Relaxed surfaces of Bi12CO20 (R3)

Miller indices refer to the conventional cell with roughly a = 14.4 Å, c = 8.8 Å. A slab's termination, or an adsorbate's site, needn't be the most stable one. Unless it was free, the lattice is the bulk crystal's, which may come from another functional.

A (11-20) slab (24 Bi, 2 C and 40 O atoms), relaxed in r2SCAN with the first 28 atoms held:
66
Lattice="8.7908 0 0 -3.0855 8.4766 0 0 0 28.6533" pbc="T T F"
O -0.766 6.999 11.506
Bi 2.137 0.67 11.713
Bi 5.636 1.944 11.822
O 2.417 3.468 11.797
Bi 5.682 6.228 12.063
O 6.444 0.023 12.412
O -0.734 2.132 12.638
Bi -0.14 4.109 12.899
Bi 2.099 6.905 12.924
O 3.479 0.701 13.314
O 6.616 4.807 13.263
O -2.489 7.893 13.33
O 4.008 5.976 13.464
Bi 8.029 0.683 14.269
Bi 3.813 3.844 14.384
O 1.043 1.697 15.006
O 2.048 7.893 15.145
O 2.123 4.72 15.192
Bi 2.883 0.305 15.335
O -0.819 3.779 15.312
Bi -1.963 5.578 15.696
O 3.666 2.082 16.048
O 5.074 4.481 15.997
Bi 0.775 3.224 16.554
Bi 2.579 6.595 16.665
O 5.319 7.724 16.711
Bi 5.934 1.901 16.907
O 0.551 6.035 17.073
Bi -2.508 7.527 7.501
O 4.323 6.27 7.668
O 7.263 3.821 7.905
O 8.024 0.489 8.084
O 1.808 7.974 8.141
Bi 3.771 1.201 8.509
Bi 5.271 4.492 8.549
O 2.071 0.065 8.8
Bi -0.494 2.553 9.147
O 6.373 6.196 9.223
Bi 3.47 7.603 9.29
O 2.567 3.487 9.559
Bi 0.042 6.1 9.77
O 6.446 1.798 9.9
O 4.014 0.995 10.617
C 3.041 3.728 10.71
O 1.995 6.408 10.727
O 4.292 4.193 10.799
O -0.614 4.27 10.773
O -1.87 5.223 17.814
O 7.937 2.277 17.923
C 5.877 7.954 17.855
O -1.671 8.353 17.877
O 5.373 0.035 17.953
O 5.194 2.699 18.676
Bi -0.389 6.275 18.962
O 5.259 7.724 18.952
Bi 5.122 4.823 19.115
Bi 2.882 1.834 19.433
O 0.496 4.318 19.505
O 2.197 6.282 19.927
Bi -0.879 2.723 20.003
Bi 2.734 8.264 20.015
O 6.726 4.566 20.4
O 3.861 0.388 20.516
O 3.562 3.663 20.476
O 1.269 2.303 20.87
Bi 1.813 4.458 21.212

A (21-31) slab (36 Bi, 3 C and 60 O atoms), relaxed in r2SCAN with the first 40 atoms held:
99
Lattice="8.7908 0 0 -0.2329 14.5893 0 0 0 28.2168" pbc="T T F"
Bi 3.628 3.629 11.754
O 7.927 4.998 11.885
O 3.246 10.406 11.85
O 2.184 13.562 11.885
O 7.823 11.985 11.962
Bi 0.889 6.101 12.161
O 2.042 2.128 12.392
Bi 7.796 9.922 12.674
O 4.901 8.389 12.816
Bi 8.418 13.581 13.159
O 8.025 2.192 13.363
Bi 2.65 9.071 13.418
Bi 5.682 1.248 13.47
Bi 5.432 6.512 13.504
O 3.403 5.824 13.586
O 0.961 4.714 13.847
O 0.81 10.445 13.813
O 6.383 14.011 13.819
O 8.171 7.474 14.098
Bi 3.581 12.621 14.324
O 4.008 0.341 14.567
Bi 2.099 1.416 14.552
Bi 7.842 3.963 14.596
O 3.359 3.057 14.888
O 3.433 10.27 14.91
O 7.739 12.11 15.101
C -0.047 7.129 15.206
Bi 2.55 5.02 15.315
O 6.302 2.077 15.391
O 1.179 7.473 15.434
O 5.09 7.588 15.543
O 1.89 12.989 15.457
Bi 5.701 9.691 15.57
Bi 0.542 11.017 15.911
O 0.393 3.205 16.007
O 8.122 6.36 16.042
O 4.841 12.386 16.042
O 4.971 4.784 16.119
Bi 6.595 13.489 16.318
O 7.747 9.515 16.549
Bi 3.28 8.258 7.541
O 5.087 8.811 8.185
O 3.507 6.454 8.606
O 7.795 1.206 8.836
Bi 2.235 4.844 8.876
O 2.1 9.241 9.028
Bi 5.632 1.217 9.434
Bi 8.586 8.356 9.385
O 3.892 11.756 9.529
Bi 8.31 14.007 9.461
O 3.777 3.551 9.604
O 0.555 6.463 9.686
O 6.189 13.638 9.728
O 2.2 0.175 9.995
Bi 6.625 5.243 10.223
Bi 2.082 11.088 10.259
O 6.817 7.435 10.399
Bi 4.964 8.613 10.419
O 6.28 10.244 10.69
O 6.273 2.484 10.929
O 1.93 4.668 11.011
Bi 5.29 12.186 11.03
C 2.654 14.375 10.988
O 4.149 0.158 11.119
O 0.369 9.16 11.259
O 8.369 0.233 11.408
Bi 0.023 2.375 11.421
O 5.01 5.575 11.435
Bi 4.921 2.676 16.864
O 2.135 1.119 17.027
Bi 5.744 6.334 17.233
O 5.014 9.564 17.527
Bi 2.391 13.77 17.539
Bi 8.687 1.876 17.598
Bi 2.64 8.68 17.676
O 0.33 13.313 17.721
O 6.771 3.239 17.862
O 6.775 12.075 17.931
O 5.279 0.356 18.207
O 3.728 6.919 18.176
Bi 0.932 5.48 18.542
Bi 7.71 8.881 18.633
O 0.976 7.759 18.695
O 0.323 10.441 19.005
Bi 5.017 11.238 18.974
O 0.32 3.242 19.121
O 7.277 0.254 19.216
C 5.789 14.471 19.161
O 5.099 4.909 19.332
O 7.851 5.721 19.445
Bi 8.224 12.626 19.489
O 3.177 9.534 19.577
Bi 7.02 3.859 19.866
O 6.538 10.292 19.972
O 5.366 13.594 19.97
O 1.816 12.362 20.078
O 2.136 5.409 20.274
Bi 3.924 6.346 20.251
Bi 1.654 10.446 20.672

A (02-21) slab (36 Bi, 3 C and 60 O atoms), relaxed in r2SCAN with the first 48 atoms held:
99
Lattice="10.2178 0 0 0.2004 10.2158 0 0 0 30.7861" pbc="T T F"
Bi 4.96 1.853 11.51
O 0.27 2.673 11.873
O 0.192 7.689 11.935
O 4.469 5.93 12.337
O 6.017 4.31 12.38
C 4.99 4.893 12.91
Bi 1.949 3.493 12.966
O 7.882 1.405 13.089
Bi 8.416 6.937 13.105
O 2.783 9.031 13.185
O 2.724 1.589 13.342
Bi 8.539 3.364 13.33
O 7.987 8.972 13.362
Bi 2.003 7.134 13.454
O 4.427 4.383 13.958
O 10.267 2.773 14.526
O 6.705 6.575 14.56
O 0.405 7.827 14.706
Bi 2.063 0.369 14.976
Bi 5.291 8.314 14.95
Bi 8.84 10.098 15.004
Bi 5.518 1.895 15.14
O 7.396 3.274 15.204
O 3.418 7.234 15.303
O 3.975 0.114 15.725
O 6.751 0.273 15.809
O 9.127 5.401 15.817
O 1.559 5.128 15.866
Bi 7.101 5.153 16.291
O 8.564 8.397 16.348
O 2.191 2.244 16.354
Bi 0.341 3.425 16.481
Bi 3.531 5.382 16.48
Bi 10.269 7.059 16.617
O 5.301 2.68 17.042
O 5.579 7.879 16.98
O 9.578 0.92 17.444
O 1.108 9.516 17.487
C 10.299 10.099 18.017
Bi 7.259 8.699 18.073
Bi 3.307 1.927 18.212
O 2.974 6.611 18.196
O 7.892 4.021 18.292
O 8.033 6.795 18.449
Bi 3.631 8.57 18.437
O 2.878 3.963 18.469
Bi 7.111 2.124 18.561
O 9.736 9.589 19.065
O 1.11 9.888 7.682
O 9.512 1.204 7.878
C 10.06 0.079 8.242
O 2.657 3.693 8.223
O 2.272 6.531 8.344
Bi 3.171 8.36 8.321
Bi 3.179 1.741 8.439
Bi 7.296 1.937 8.425
O 7.692 3.94 8.449
O 9.704 9.601 9.197
O 4.923 7.678 9.386
O 5.14 2.371 9.461
Bi 3.311 5.033 9.686
O 1.603 1.573 9.751
Bi 10.152 3.342 9.884
Bi 0.381 7.075 9.935
Bi 6.937 5.174 10.186
O 2.143 8.43 10.181
O 8.174 2.044 10.338
O 1.4 5.207 10.607
O 6.621 10.101 10.727
O 3.738 0.224 10.763
O 8.846 4.962 10.88
O 7.259 7.193 11.24
O 3.321 3.279 11.309
Bi 5.396 8.4 11.261
Bi 1.716 0.063 11.374
Bi 8.389 0.107 11.377
O 5.367 7.977 19.599
O 1.693 1.448 19.816
O 5.468 2.731 19.818
Bi 3.704 5.204 20.027
Bi 0.139 3.362 20.132
Bi 7.435 5.604 20.119
Bi 0.638 7.172 20.224
O 8.612 2.118 20.329
O 2.563 8.445 20.307
O 9.385 5.287 20.718
O 4.185 0.339 20.87
O 1.904 5.541 21.018
O 7.08 10.139 21.084
Bi 8.94 0.134 21.347
Bi 2.14 0.188 21.446
O 7.427 7.314 21.403
O 3.788 3.724 21.639
Bi 5.783 8.522 21.57
O 10.254 8.486 21.689
Bi 5.155 1.985 21.78
O 0.6 2.814 22.105
O 3.163 1.663 23.07
Bi 2.26 3.533 23.093

A (3-1-21) slab (36 Bi, 3 C and 60 O atoms), relaxed in r2SCAN with the first 36 atoms held:
99
Lattice="8.7908 0 0 0.2329 14.5893 0 0 0 27.5695" pbc="T T F"
Bi 3.801 4.778 11.476
Bi 2.857 1.197 11.71
Bi 0.303 5.942 12.006
O 3.89 12.756 12.026
Bi 6.078 8.357 12.129
O 8.114 9.144 12.154
Bi 6.141 13.624 12.296
O 5.125 0.933 12.547
O 1.891 4.528 12.506
O 1.931 10.261 12.551
Bi 8.016 2.176 12.665
O 3.521 7.258 12.774
O 7.748 0.086 13.266
Bi 0.995 13.43 13.41
Bi 3.84 10.806 13.478
O 8.24 4.881 13.591
O 8.427 11.866 13.608
O 3.717 2.999 13.768
C 2.9 6.943 13.865
Bi 0.257 9.794 13.896
O 0.819 2.051 14.02
O 1.673 7.317 14.041
O 6.554 7.469 14.082
Bi 6.211 5.168 14.221
O 5.545 12.978 14.252
O 6.668 2.812 14.586
Bi 1.963 3.807 14.567
O 3.472 6.175 14.735
O 2.58 11.945 14.706
O 6.704 10.193 14.759
Bi 4.977 1.652 14.861
O 3.897 9.329 15.208
O 0.967 13.893 15.543
Bi 6.887 12.166 15.633
Bi 5.943 8.584 15.866
Bi 3.388 13.329 16.162
O 4.099 13.33 7.513
Bi 3.067 0.598 7.792
O 4.892 1.656 7.834
Bi 6.34 13.266 7.998
O 7.364 11.431 8.082
Bi 3.338 6.298 8.214
O 7.51 3.088 8.484
O 2.784 8.243 8.51
Bi 4.952 9.367 8.645
O 0.511 0.498 8.705
O 5.183 7.171 8.737
Bi 0.629 3.005 9.289
Bi 6.91 5.782 9.299
Bi 5.815 2.336 9.534
O 5.279 4.505 9.466
O 0.958 10.305 9.55
C 8.912 14.365 9.575
O 5.485 12.461 9.728
O 7.599 14.506 9.678
O 3.325 0.151 9.882
O 6.643 9.184 9.908
Bi 3.377 12.456 10.007
O 2.567 5.729 10.059
Bi 7.868 11.002 10.095
O 0.702 13.513 10.312
O 3.878 9.925 10.404
O 8.44 4.529 10.531
O 3.494 2.844 10.602
Bi 2.001 8.899 10.618
O 0.753 1.892 11.064
O 6.688 6.46 11.343
O 6.833 5.629 16.173
Bi 0.114 1.181 16.255
O 2.216 1.918 16.306
Bi 0.169 6.293 16.55
O 6.501 0.246 16.635
O 4.977 11.9 16.644
O 4.741 3.129 16.734
O 8.247 8.214 17.005
Bi 2.46 9.329 17.011
Bi 4.041 5.822 17.32
O 2.321 7.23 17.634
C 6.078 14.408 17.675
O 4.607 0.19 17.823
O 2.479 4.468 17.831
Bi 6.612 3.656 17.946
O 2.685 12.307 17.873
Bi 3.242 2.27 18.075
O 6.806 10.487 18.088
O 0.655 0.39 18.183
O 4.126 9.484 18.212
Bi 0.524 12.575 18.385
O 6.592 13.543 18.447
O 8.539 5.467 18.479
Bi 4.889 11.387 18.69
O 0.904 10.24 18.764
O 5.139 4.835 18.911
Bi 8.043 9.08 18.954
O 6.876 1.968 19.23
O 1.124 2.862 19.588
Bi 1.381 4.874 19.618
Bi 8.59 1.003 20.042
O 0.425 13.33 20.253

A (10-11) slab (48 Bi, 4 C and 80 O atoms), relaxed in r2SCAN with the first 54 atoms held:
132
Lattice="8.7908 0 0 -3.0855 16.6302 0 0 0 29.0456" pbc="T T F"
O 2.048 6.347 11.487
O 4.901 14.662 11.487
O 6.331 0.262 11.659
O 0.393 8.577 11.659
Bi -0.303 2.179 11.967
Bi 2.55 10.495 11.967
O 5.319 4.914 12.139
Bi 4.943 7.746 12.13
O -0.619 13.229 12.139
Bi -0.995 16.061 12.13
Bi -0.203 6.636 12.348
Bi 2.65 14.951 12.348
O 2.118 1.573 12.545
O 4.971 9.888 12.545
C 5.891 4.061 12.927
C -0.047 12.376 12.927
O 5.27 2.977 13.266
O 7.118 4.245 13.297
O -0.668 11.292 13.266
O 1.179 12.56 13.297
O 2.237 4.289 13.448
O 6.748 7.629 13.378
O 5.09 12.605 13.448
O 0.81 15.945 13.378
O 0.581 6.929 14.24
O 3.433 15.244 14.24
Bi 2.713 2.357 14.379
Bi 5.566 10.672 14.379
Bi 2.848 6.098 14.523
Bi 5.701 14.413 14.523
Bi 6.666 0.943 14.908
Bi 0.728 9.259 14.908
O 0.677 2.399 15.165
O 3.53 10.714 15.165
O 2.033 0.112 15.326
O 4.894 5.456 15.283
O 4.886 8.427 15.326
O -1.044 13.771 15.283
Bi 6.48 7.076 15.48
Bi 0.542 15.391 15.48
Bi -0.257 4.156 15.776
Bi 2.596 12.471 15.776
O 4.975 0.695 16.074
O -0.963 9.01 16.074
O 2.087 5.027 16.156
O 4.94 13.342 16.156
O 6.86 2.822 16.274
O 1.988 8.196 16.279
O 0.922 11.137 16.274
O 4.841 16.511 16.279
Bi 4.951 3.76 16.798
Bi -0.987 12.075 16.798
Bi 0.889 0.698 17.069
Bi 3.742 9.013 17.069
Bi 0.491 10.454 7.485
Bi -1.934 13.498 7.708
Bi 4.07 5.239 7.764
O 6.343 6.203 7.946
O 2.147 9.322 7.861
O 7.986 3.884 7.967
O 0.457 14.48 7.96
O 0.101 0.953 8.079
O 2.026 12.014 8.143
Bi 0.881 2.854 8.403
Bi 5.938 8.121 8.46
Bi 0.119 16.46 8.479
O 5.18 12.616 8.621
O 5.171 0.56 8.814
O 3.988 7.145 8.768
O -0.622 9.223 8.815
Bi 3.758 10.929 8.752
O -0.698 12.148 8.824
O 2.335 5.099 8.949
O 5.005 4.047 9.165
O -2.041 14.952 9.15
Bi 4.936 16.204 9.428
Bi 1.984 7.576 9.53
Bi 6.98 4.678 9.607
Bi 0.999 13.175 9.658
O 6.988 2.573 10.429
O 6.33 7.959 10.525
O 0.762 3.474 10.593
O 3.256 9.041 10.551
O 0.981 11.012 10.561
O 0.364 16.138 10.558
Bi 5.073 1.609 10.663
O 3.562 11.902 10.711
O 0.445 0.578 10.796
Bi -0.89 9.999 10.858
Bi 2.753 4.375 11.196
Bi 5.615 12.786 11.262
O 0.35 3.944 17.79
O 3.198 12.235 17.818
O -2.129 15.243 17.812
O 6.23 5.017 17.906
O 3.746 7.014 17.86
O 0.261 13.344 17.917
O 6.201 8.053 18.046
Bi 4.806 14.145 18.143
O 0.297 16.34 18.089
Bi 1.921 5.691 18.24
Bi 5.446 0.281 18.395
Bi -0.566 8.457 18.376
O 5.065 2.303 18.646
O 3.533 4.498 18.826
O 6.191 12.738 18.779
O -0.822 10.524 18.956
O 7.939 0.856 19.32
Bi 5.338 6.448 19.324
Bi -0.586 14.869 19.26
Bi 7.799 3.923 19.509
Bi 1.974 12.257 19.507
O -1.077 6.111 19.732
O 1.834 9.437 19.744
Bi 5.256 11.011 19.778
O 1.98 14.394 19.899
C 8.612 0.082 20.07
O 1.056 0.184 20.265
C 2.588 8.546 20.285
Bi 4.095 3.085 20.371
O 0.899 4.682 20.544
O 3.813 8.715 20.49
O 3.815 12.342 20.534
O 2.066 7.351 20.583
O 4.905 15.641 20.624
O 5.13 0.433 20.656
O -0.86 8.445 20.732
O 5.671 4.267 20.773
Bi -0.43 10.427 21.067
Bi 0.184 6.472 21.396
O 6.464 11.126 21.45
Bi 2.901 15.424 21.464
